Relaxed surfaces of NaBiO3 (R-3)

Miller indices refer to the conventional cell with roughly a = 5.6 Å, c = 15.9 Å. A slab's termination, or an adsorbate's site, needn't be the most stable one. Unless it was free, the lattice is the bulk crystal's, which may come from another functional.

A (0001) slab (4 Bi, 4 Na and 12 O atoms), relaxed in r2SCAN:
20
Lattice="5.5875 0 0 -2.7937 4.8389 0 0 0 24.5371" pbc="T T F"
Na 0 0 7.682
O 2.12 0.037 8.409
O 4.496 1.817 8.409
O 1.766 2.985 8.409
Bi 0 3.226 9.503
Bi 2.794 1.613 9.672
O 1.009 1.849 10.777
O -1.697 3.041 10.777
O 0.688 4.788 10.777
Na 0 0 11.811
Na 0 3.226 12.727
O 1.697 0.185 13.76
O 4.578 1.377 13.76
O 2.106 3.276 13.76
Bi 2.794 1.613 14.865
Bi 0 0 15.034
O 3.822 0.241 16.128
O 1.092 1.409 16.128
O 3.468 3.189 16.128
Na 0 3.226 16.855

A (0001) slab with OH added as an adsorbate (4 Bi, 1 H, 4 Na and 13 O atoms, net moment 1 μB), relaxed in r2SCAN with the first 11 atoms held:
22
Lattice="5.5875 0 0 -2.7937 4.8389 0 0 0 24.5371" pbc="T T F"
Na 0 0 6.432
O 2.12 0.037 7.159
O 4.496 1.817 7.159
O 1.766 2.985 7.159
Bi 0 3.226 8.253
Bi 2.794 1.613 8.422
O 1.009 1.849 9.527
O -1.697 3.041 9.527
O 0.688 4.788 9.527
Na 0 0 10.561
Na 0 3.226 11.477
O 1.678 0.198 12.49
O 4.588 1.357 12.498
O 2.114 3.274 12.484
Bi 2.796 1.61 13.577
Bi 2.795 4.822 13.787
O 3.784 0.192 14.83
O 3.492 3.165 14.843
O 1.098 1.403 14.887
Na -0.029 3.169 15.853
H 2.024 0.787 16.375
O 2.635 0.347 17.013

A (0001) slab with OH added as an adsorbate (4 Bi, 1 H, 4 Na and 13 O atoms, net moment 0.8 μB), relaxed in r2SCAN with the first 11 atoms held:
22
Lattice="5.5875 0 0 -2.7937 4.8389 0 0 0 24.5371" pbc="T T F"
Na 0 0 6.432
O 2.12 0.037 7.159
O 4.496 1.817 7.159
O 1.766 2.985 7.159
Bi 0 3.226 8.253
Bi 2.794 1.613 8.422
O 1.009 1.849 9.527
O -1.697 3.041 9.527
O 0.688 4.788 9.527
Na 0 0 10.561
Na 0 3.226 11.477
O 1.659 0.17 12.516
O 4.625 1.36 12.477
O 2.103 3.244 12.488
Bi 2.837 1.567 13.456
Bi 2.731 4.746 13.872
O 3.607 0.183 14.827
O 1.028 1.728 14.964
O 3.438 3 14.971
Na -0.18 3.393 15.913
H 2.414 2.296 16.067
O 1.561 1.828 16.322

A (0001) slab (4 Bi, 4 Na and 12 O atoms), relaxed in HSE06+D4 with the first 11 atoms held:
20
Lattice="5.5875 0 0 -2.7937 4.8389 0 0 0 24.5371" pbc="T T F"
Na 0 0 6.432
O 2.12 0.037 7.159
O 4.496 1.817 7.159
O 1.766 2.985 7.159
Bi 0 3.226 8.253
Bi 2.794 1.613 8.422
O 1.009 1.849 9.527
O -1.697 3.041 9.527
O 0.688 4.788 9.527
Na 0 0 10.561
Na 0 3.226 11.477
O 1.695 0.195 12.495
O 4.571 1.37 12.495
O 2.115 3.274 12.495
Bi 2.794 1.613 13.577
Bi 0 0 13.746
O 3.824 0.242 14.814
O 1.091 1.407 14.814
O 3.466 3.191 14.814
Na 0 3.226 15.543

A (0001) slab with OH added as an adsorbate (4 Bi, 1 H, 4 Na and 13 O atoms, net moment 1 μB), relaxed in HSE06+D4 with the first 11 atoms held:
22
Lattice="5.5875 0 0 -2.7937 4.8389 0 0 0 24.5371" pbc="T T F"
Na 0 0 6.432
O 2.12 0.037 7.159
O 4.496 1.817 7.159
O 1.766 2.985 7.159
Bi 0 3.226 8.253
Bi 2.794 1.613 8.422
O 1.009 1.849 9.527
O -1.697 3.041 9.527
O 0.688 4.788 9.527
Na 0 0 10.561
Na 0 3.226 11.477
O 1.684 0.206 12.485
O 4.585 1.354 12.476
O 2.122 3.262 12.473
Bi 2.806 1.608 13.548
Bi 2.792 4.823 13.737
O 3.81 0.214 14.778
O 1.099 1.393 14.833
O 3.49 3.173 14.779
Na -0.013 3.21 15.766
H 1.733 0.718 16.302
O 2.161 0.248 17.068
